Relaxed structures from a DFT study of gaseous SiCl2(PMe3); name: dichloro(trimethylphosphine)silicon

They can include metastable forms and fragments. An ion may have rearranged or come apart. Learned potentials proposed many of the starting structures.

The neutral form of SiCl2(PMe3) (3 C, 2 Cl, 9 H, 1 P and 1 Si atoms, singlet), relaxed in ωB97X-D3(BJ):
16
pbc="F F F"
Si 2.217 -0.455 1.04
Cl 2.729 1.575 0.522
Cl 1.242 -0.145 2.939
C 0.356 -0.039 -1.795
P 0.156 -0.137 -0.001
C -0.943 -1.536 0.317
C -0.753 1.343 0.489
H 0.999 0.822 -2.027
H -0.613 0.075 -2.303
H 0.854 -0.952 -2.154
H -1.109 -1.609 1.401
H -1.908 -1.416 -0.198
H -0.458 -2.463 -0.024
H -0.13 2.222 0.274
H -1.708 1.414 -0.051
H -0.932 1.301 1.572

The cation of SiCl2(PMe3) (3 C, 2 Cl, 9 H, 1 P and 1 Si atoms, charge +1, doublet), relaxed in ωB97X-D3(BJ):
16
pbc="F F F"
Si 2.024 -0.254 1.062
Cl 2.992 1.443 0.551
Cl 1.477 -0.306 3.007
C 0.368 -0.032 -1.814
P 0.049 -0.111 -0.05
C -0.948 -1.554 0.331
C -0.817 1.374 0.474
H 0.999 0.842 -2.035
H -0.585 0.061 -2.356
H 0.886 -0.944 -2.142
H -1.118 -1.608 1.416
H -1.916 -1.48 -0.187
H -0.428 -2.465 0
H -0.202 2.257 0.249
H -1.776 1.449 -0.061
H -1.003 1.329 1.556

The anion of SiCl2(PMe3) (3 C, 2 Cl, 9 H, 1 P and 1 Si atoms, charge -1, doublet), relaxed in ωB97X-D3(BJ):
16
pbc="F F F"
Si -0.147 -1.473 2.157
Cl 0.972 -3.091 0.161
Cl -1.174 0.331 3.288
C -0.622 1.547 0.399
P -0.012 -0.164 0.24
C -0.965 -0.759 -1.192
C 1.666 0.11 -0.412
H -0.503 2.079 -0.559
H -1.677 1.534 0.7
H -0.064 2.063 1.192
H -2.028 -0.787 -0.911
H -0.623 -1.776 -1.422
H -0.827 -0.092 -2.059
H 2.116 -0.872 -0.607
H 1.634 0.718 -1.33
H 2.254 0.632 0.357
